Relaxed structures from a DFT study of Ni(CH2CHCH2)Cp adsorbed on Al/Ni-terminated NiAl(110) precovered with 3.2 I per nm²

They can include metastable forms and reference structures, such as a clean host or a free molecule. Learned potentials proposed many of the starting structures, and made any amorphous part.

A slab (Al32C8H10I3Ni33), relaxed in rev-vdW-DF2 with the first 32 atoms held:
86
Lattice="9.9787 0 0 -3.3262 9.408 0 0 0 27.5" pbc="T T F"
Ni 0 0 6
Al 2.495 0 6
Ni 4.989 0 6
Al 7.484 0 6
Al -0.832 2.352 6
Ni 1.663 2.352 6
Al 4.158 2.352 6
Ni 6.652 2.352 6
Ni -1.663 4.704 6
Al 0.832 4.704 6
Ni 3.326 4.704 6
Al 5.821 4.704 6
Al -2.495 7.056 6
Ni 0 7.056 6
Al 2.495 7.056 6
Ni 4.989 7.056 6
Al 0.832 1.176 8.037
Ni 3.326 1.176 8.037
Al 5.821 1.176 8.037
Ni 8.316 1.176 8.037
Ni 0 3.528 8.037
Al 2.495 3.528 8.037
Ni 4.989 3.528 8.037
Al 7.484 3.528 8.037
Al -0.832 5.88 8.037
Ni 1.663 5.88 8.037
Al 4.158 5.88 8.037
Ni 6.653 5.88 8.037
Ni -1.663 8.232 8.037
Al 0.832 8.232 8.037
Ni 3.326 8.232 8.037
Al 5.821 8.232 8.037
Al 2.5 0.002 10.049
Al 4.155 2.345 10.035
Ni 6.669 2.342 10.038
Ni -1.655 4.696 10.05
Ni 3.314 4.715 10.045
Al 5.817 4.699 10.028
Al -2.492 7.061 10.04
Ni 1.664 2.356 10.061
Al 9.142 2.358 10.073
Al 0.827 4.707 10.055
Al 2.504 7.049 10.075
Ni -0.002 7.055 10.085
Ni 4.977 7.057 10.057
Ni -3.323 9.406 10.077
Ni 1.67 9.406 10.069
Al 4.165 9.405 10.055
Ni 5.002 3.536 11.947
Ni 6.631 5.852 11.949
Ni 3.331 1.188 12.02
Ni 8.307 1.187 12.03
Ni 0.003 3.532 12.034
Ni 1.676 5.865 12.03
Ni -1.669 8.237 12.018
Ni 3.335 8.232 12.031
Al 0.793 1.215 12.079
Al 5.787 1.232 12.075
Al 2.559 3.508 12.075
Al -0.916 5.902 12.093
Al 0.888 8.202 12.086
Al 5.869 8.168 12.094
Al 7.457 3.538 12.153
Al 4.176 5.853 12.184
I 0.647 4.859 14.308
I -0.727 9.328 14.304
I 4.286 9.335 14.307
C 4.559 5.48 15.227
H 3.774 6.232 15.178
H 6.448 6.695 15.335
C 5.664 3.435 15.421
H 3.42 3.544 15.354
C 4.374 4.067 15.358
C 6.645 4.452 15.418
C 5.964 5.72 15.353
H 5.842 2.364 15.493
H 7.721 4.315 15.495
Ni 5.306 4.767 17.067
C 4.242 4.124 18.628
C 5.923 5.849 18.625
H 3.961 3.07 18.675
H 3.417 4.835 18.733
H 6.97 6.156 18.67
H 5.192 6.655 18.732
C 5.566 4.515 18.96
H 6.322 3.778 19.244

A slab (Al32C8H10I3Ni33), relaxed in rev-vdW-DF2 with the first 32 atoms held:
86
Lattice="9.9787 0 0 -3.3262 9.408 0 0 0 27.5" pbc="T T F"
Ni 0 0 6
Al 2.495 0 6
Ni 4.989 0 6
Al 7.484 0 6
Al -0.832 2.352 6
Ni 1.663 2.352 6
Al 4.158 2.352 6
Ni 6.652 2.352 6
Ni -1.663 4.704 6
Al 0.832 4.704 6
Ni 3.326 4.704 6
Al 5.821 4.704 6
Al -2.495 7.056 6
Ni 0 7.056 6
Al 2.495 7.056 6
Ni 4.989 7.056 6
Al 0.832 1.176 8.037
Ni 3.326 1.176 8.037
Al 5.821 1.176 8.037
Ni 8.316 1.176 8.037
Ni 0 3.528 8.037
Al 2.495 3.528 8.037
Ni 4.989 3.528 8.037
Al 7.484 3.528 8.037
Al -0.832 5.88 8.037
Ni 1.663 5.88 8.037
Al 4.158 5.88 8.037
Ni 6.653 5.88 8.037
Ni -1.663 8.232 8.037
Al 0.832 8.232 8.037
Ni 3.326 8.232 8.037
Al 5.821 8.232 8.037
Al 7.481 0.004 10.044
Al 0.828 4.705 10.046
Ni 3.334 4.694 10.041
Ni -0.013 7.067 10.046
Al 2.488 7.053 10.027
Ni 4.994 7.052 10.049
Ni 4.976 0.005 10.052
Ni 9.971 -0.001 10.087
Ni 6.653 2.347 10.073
Al -0.827 2.356 10.051
Ni 1.669 2.36 10.079
Al 4.16 2.352 10.052
Ni -1.662 4.711 10.066
Al 5.813 4.707 10.068
Al 7.478 7.061 10.053
Al -0.827 9.405 10.071
Ni 3.338 1.178 12.026
Ni 8.301 1.185 12.016
Ni 0 3.549 12.026
Ni 4.984 3.525 12.025
Ni 1.679 5.91 11.973
Ni 6.658 5.872 12.019
Ni -1.643 8.218 12.026
Ni 3.296 8.199 11.961
Al 0.886 1.144 12.083
Al 5.862 1.114 12.098
Al 2.455 3.597 12.096
Al 7.443 3.562 12.08
Al -0.766 5.866 12.09
Al 4.138 5.886 12.124
Al 5.729 8.257 12.095
Al 0.845 8.217 12.159
I 7.234 7.214 14.248
I -0.658 2.221 14.29
I 4.136 2.364 14.3
H 3.542 8.617 14.731
H 3.786 6.128 14.902
H 0.32 5.829 15.199
H 0.085 8.538 15.245
C 3.647 8.645 15.825
C 3.896 6.264 15.987
C 0.475 6.482 16.055
C 0.364 7.894 16.077
H 7.019 0.237 16.264
H 4.149 5.36 16.547
Ni 2.313 7.339 16.514
C 4.232 7.544 16.508
C 0.898 6.064 17.371
C 0.7 8.344 17.41
H 4.729 7.66 17.476
H 1.091 5.036 17.669
H 0.715 9.382 17.736
C 0.969 7.208 18.217
H 1.246 7.215 19.267

A slab (Al32C8H10I3Ni33), relaxed in rev-vdW-DF2 with the first 32 atoms held:
86
Lattice="9.9787 0 0 -3.3262 9.408 0 0 0 27.5" pbc="T T F"
Ni 0 0 6
Al 2.495 0 6
Ni 4.989 0 6
Al 7.484 0 6
Al -0.832 2.352 6
Ni 1.663 2.352 6
Al 4.158 2.352 6
Ni 6.652 2.352 6
Ni -1.663 4.704 6
Al 0.832 4.704 6
Ni 3.326 4.704 6
Al 5.821 4.704 6
Al -2.495 7.056 6
Ni 0 7.056 6
Al 2.495 7.056 6
Ni 4.989 7.056 6
Al 0.832 1.176 8.037
Ni 3.326 1.176 8.037
Al 5.821 1.176 8.037
Ni 8.316 1.176 8.037
Ni 0 3.528 8.037
Al 2.495 3.528 8.037
Ni 4.989 3.528 8.037
Al 7.484 3.528 8.037
Al -0.832 5.88 8.037
Ni 1.663 5.88 8.037
Al 4.158 5.88 8.037
Ni 6.653 5.88 8.037
Ni -1.663 8.232 8.037
Al 0.832 8.232 8.037
Ni 3.326 8.232 8.037
Al 5.821 8.232 8.037
Al 7.485 0.001 10.044
Al 0.83 4.705 10.045
Ni 3.336 4.694 10.042
Ni -0.011 7.067 10.045
Al 2.49 7.053 10.029
Ni 4.98 0.006 10.051
Ni 6.654 2.344 10.075
Al -0.826 2.354 10.051
Ni 1.67 2.361 10.079
Al 4.162 2.352 10.052
Ni -1.661 4.707 10.066
Al 5.814 4.704 10.069
Ni 4.996 7.048 10.05
Al 7.48 7.058 10.052
Al -0.824 9.407 10.069
Ni 6.647 9.405 10.086
Ni 3.339 1.181 12.025
Ni 8.305 1.177 12.017
Ni 0.003 3.548 12.024
Ni 4.984 3.523 12.03
Ni 1.68 5.91 11.974
Ni 6.655 5.871 12.02
Ni -1.641 8.222 12.021
Ni 3.302 8.197 11.964
Al 0.886 1.145 12.083
Al 5.865 1.112 12.101
Al 2.458 3.596 12.096
Al 7.445 3.558 12.082
Al -0.768 5.865 12.083
Al 4.138 5.884 12.13
Al 0.848 8.22 12.15
Al 5.738 8.25 12.097
I 7.313 7.192 14.249
I -0.678 2.234 14.289
I 4.149 2.339 14.306
H 3.579 8.28 14.694
H 0.588 5.681 14.851
H 4.28 5.893 15.138
H 0.189 8.274 15.57
C 0.704 6.106 15.847
C 3.612 8.425 15.784
H 6.774 0.044 16.12
C 4.273 6.153 16.205
C 0.511 7.465 16.223
Ni 2.487 6.962 16.532
C 4.333 7.516 16.605
H 4.642 5.372 16.874
H 1.471 4.369 17.043
C 1.188 5.419 17.006
C 0.78 7.59 17.639
H 4.727 7.81 17.583
C 1.174 6.324 18.123
H 0.702 8.508 18.217
H 1.464 6.083 19.142

A slab (Al32C8H10I3Ni33), relaxed in rev-vdW-DF2 with the first 32 atoms held:
86
Lattice="9.9787 0 0 -3.3262 9.408 0 0 0 27.5" pbc="T T F"
Ni 0 0 6
Al 2.495 0 6
Ni 4.989 0 6
Al 7.484 0 6
Al -0.832 2.352 6
Ni 1.663 2.352 6
Al 4.158 2.352 6
Ni 6.652 2.352 6
Ni -1.663 4.704 6
Al 0.832 4.704 6
Ni 3.326 4.704 6
Al 5.821 4.704 6
Al -2.495 7.056 6
Ni 0 7.056 6
Al 2.495 7.056 6
Ni 4.989 7.056 6
Al 0.832 1.176 8.037
Ni 3.326 1.176 8.037
Al 5.821 1.176 8.037
Ni 8.316 1.176 8.037
Ni 0 3.528 8.037
Al 2.495 3.528 8.037
Ni 4.989 3.528 8.037
Al 7.484 3.528 8.037
Al -0.832 5.88 8.037
Ni 1.663 5.88 8.037
Al 4.158 5.88 8.037
Ni 6.653 5.88 8.037
Ni -1.663 8.232 8.037
Al 0.832 8.232 8.037
Ni 3.326 8.232 8.037
Al 5.821 8.232 8.037
Ni 4.979 0.01 10.048
Al 7.483 0.002 10.045
Al 0.827 4.706 10.045
Ni 3.332 4.697 10.044
Ni 4.996 7.049 10.048
Ni -0.012 7.067 10.046
Al 2.491 7.057 10.028
Al 2.501 0.001 10.067
Ni 6.651 2.346 10.073
Al -0.829 2.351 10.051
Ni 1.666 2.363 10.082
Al 4.158 2.355 10.052
Ni -1.664 4.705 10.067
Al 5.812 4.705 10.07
Al 7.48 7.056 10.052
Ni 6.645 9.402 10.085
Ni 3.341 1.181 12.023
Ni 8.3 1.173 12.021
Ni -0.005 3.547 12.022
Ni 4.985 3.52 12.031
Ni 1.678 5.914 11.97
Ni 6.651 5.873 12.023
Ni -1.642 8.225 12.017
Ni 3.301 8.2 11.968
Al 0.883 1.143 12.08
Al 5.861 1.114 12.102
Al 2.45 3.601 12.099
Al 7.44 3.557 12.084
Al -0.77 5.865 12.085
Al 4.137 5.889 12.126
Al 0.848 8.225 12.147
Al 5.739 8.248 12.099
I -0.656 2.213 14.286
I 4.047 2.404 14.304
I 7.355 7.183 14.251
H 0.564 5.421 14.8
H 3.646 8.131 14.929
H 4.315 5.692 15.022
H 0.525 8.049 15.456
C 0.654 5.832 15.804
C 4.259 6.299 15.935
C 3.877 7.667 15.894
C 0.661 7.22 16.149
Ni 2.511 6.47 16.709
H 4.207 8.353 16.683
C 0.922 5.103 16.987
H 1.033 4.024 17.062
C 4.281 5.696 17.222
H 4.373 4.611 17.306
C 0.823 7.343 17.575
C 1.018 6.037 18.088
H 4.633 6.267 18.087
H 0.828 8.271 18.141
H 1.197 5.774 19.128

A slab (Al32C8H10I3Ni33), relaxed in rev-vdW-DF2 with the first 32 atoms held:
86
Lattice="9.9787 0 0 -3.3262 9.408 0 0 0 27.5" pbc="T T F"
Ni 0 0 6
Al 2.495 0 6
Ni 4.989 0 6
Al 7.484 0 6
Al -0.832 2.352 6
Ni 1.663 2.352 6
Al 4.158 2.352 6
Ni 6.652 2.352 6
Ni -1.663 4.704 6
Al 0.832 4.704 6
Ni 3.326 4.704 6
Al 5.821 4.704 6
Al -2.495 7.056 6
Ni 0 7.056 6
Al 2.495 7.056 6
Ni 4.989 7.056 6
Al 0.832 1.176 8.037
Ni 3.326 1.176 8.037
Al 5.821 1.176 8.037
Ni 8.316 1.176 8.037
Ni 0 3.528 8.037
Al 2.495 3.528 8.037
Ni 4.989 3.528 8.037
Al 7.484 3.528 8.037
Al -0.832 5.88 8.037
Ni 1.663 5.88 8.037
Al 4.158 5.88 8.037
Ni 6.653 5.88 8.037
Ni -1.663 8.232 8.037
Al 0.832 8.232 8.037
Ni 3.326 8.232 8.037
Al 5.821 8.232 8.037
Al 2.498 -0.001 10.045
Ni -1.652 4.694 10.041
Al 5.821 4.703 10.045
Ni 4.98 7.065 10.045
Al 7.482 7.051 10.029
Ni 9.973 0.006 10.052
Ni 1.667 2.341 10.076
Al -0.825 2.351 10.052
Al 4.165 2.352 10.051
Ni 6.661 2.359 10.078
Al 0.826 4.702 10.069
Ni 3.33 4.706 10.065
Ni 0.008 7.046 10.05
Al 2.492 7.056 10.052
Ni 1.661 9.404 10.086
Al 4.168 9.406 10.068
Ni 3.32 1.173 12.018
Ni 8.329 1.182 12.024
Ni -0.005 3.523 12.031
Ni 4.994 3.546 12.024
Ni 1.666 5.869 12.021
Ni 6.671 5.907 11.974
Ni -1.683 8.194 11.965
Ni 3.351 8.222 12.018
Al 0.881 1.108 12.105
Al 5.878 1.144 12.085
Al 2.459 3.556 12.079
Al 7.45 3.593 12.093
Al -0.849 5.881 12.133
Al 4.224 5.862 12.084
Al 0.755 8.246 12.097
Al 5.841 8.217 12.146
I 2.364 7.174 14.248
I 4.311 2.228 14.289
I -0.782 2.294 14.304
H -1.368 8.152 14.716
H 5.639 5.554 14.805
H -0.609 5.767 15.107
H 5.23 8.1 15.663
C 5.767 5.927 15.819
C -1.335 8.271 15.808
C -0.625 6.004 16.178
H -1.521 9.287 16.169
C 5.568 7.262 16.27
Ni 7.552 6.767 16.525
C -0.594 7.36 16.608
H -0.239 5.217 16.83
H 6.573 4.139 16.911
C 6.277 5.187 16.933
H -0.205 7.64 17.592
C 5.853 7.316 17.687
C 6.272 6.033 18.097
H 5.773 8.201 18.314
H 6.582 5.742 19.097
